Relaxed crystal structures

CaPbS2 (R-3m), relaxed in r2SCAN:
{"group": "R-3m", "cell": {"a": 4.119, "c": 20.469}, "sites": [["Ca", "3a", 0, 0, 0], ["Pb", "3b", 0, 0, 0.5], ["S", "6c", 0, 0, 0.2555]]}

PbMgS2 (R-3m), relaxed in r2SCAN:
{"group": "R-3m", "cell": {"a": 3.928, "c": 19.846}, "sites": [["Mg", "3a", 0, 0, 0], ["Pb", "3b", 0, 0, 0.5], ["S", "6c", 0, 0, 0.2626]]}

SrCaS2 (R-3m), relaxed in r2SCAN:
{"group": "R-3m", "cell": {"a": 4.149, "c": 20.343}, "sites": [["Ca", "3a", 0, 0, 0], ["Sr", "3b", 0, 0, 0.5], ["S", "6c", 0, 0, 0.2544]]}

PbCdS2 (R-3m), relaxed in r2SCAN:
{"group": "R-3m", "cell": {"a": 4.037, "c": 19.845}, "sites": [["Cd", "3a", 0, 0, 0], ["Pb", "3b", 0, 0, 0.5], ["S", "6c", 0, 0, 0.2589]]}

PbCdS2 (R-3m), relaxed in PBEsol:
{"group": "R-3m", "cell": {"a": 3.997, "c": 19.545}, "sites": [["Cd", "3a", 0, 0, 0], ["Pb", "3b", 0, 0, 0.5], ["S", "6c", 0, 0, 0.2592]]}

CdSnS2 (R-3m), relaxed in r2SCAN:
{"group": "R-3m", "cell": {"a": 4.003, "c": 19.437}, "sites": [["Cd", "3a", 0, 0, 0], ["Sn", "3b", 0, 0, 0.5], ["S", "6c", 0, 0, 0.2557]]}

PbHgS2 (R-3m), relaxed in r2SCAN:
{"group": "R-3m", "cell": {"a": 4.077, "c": 19.756}, "sites": [["Hg", "3a", 0, 0, 0], ["Pb", "3b", 0, 0, 0.5], ["S", "6c", 0, 0, 0.2568]]}

SrCdS2 (R-3m), relaxed in r2SCAN:
{"group": "R-3m", "cell": {"a": 4.097, "c": 19.517}, "sites": [["Cd", "3a", 0, 0, 0], ["Sr", "3b", 0, 0, 0.5], ["S", "6c", 0, 0, 0.258]]}

SrPbS2 (R-3m), relaxed in r2SCAN:
{"group": "R-3m", "cell": {"a": 4.255, "c": 20.896}, "sites": [["Sr", "3a", 0, 0, 0], ["Pb", "3b", 0, 0, 0.5], ["S", "6c", 0, 0, 0.2509]]}
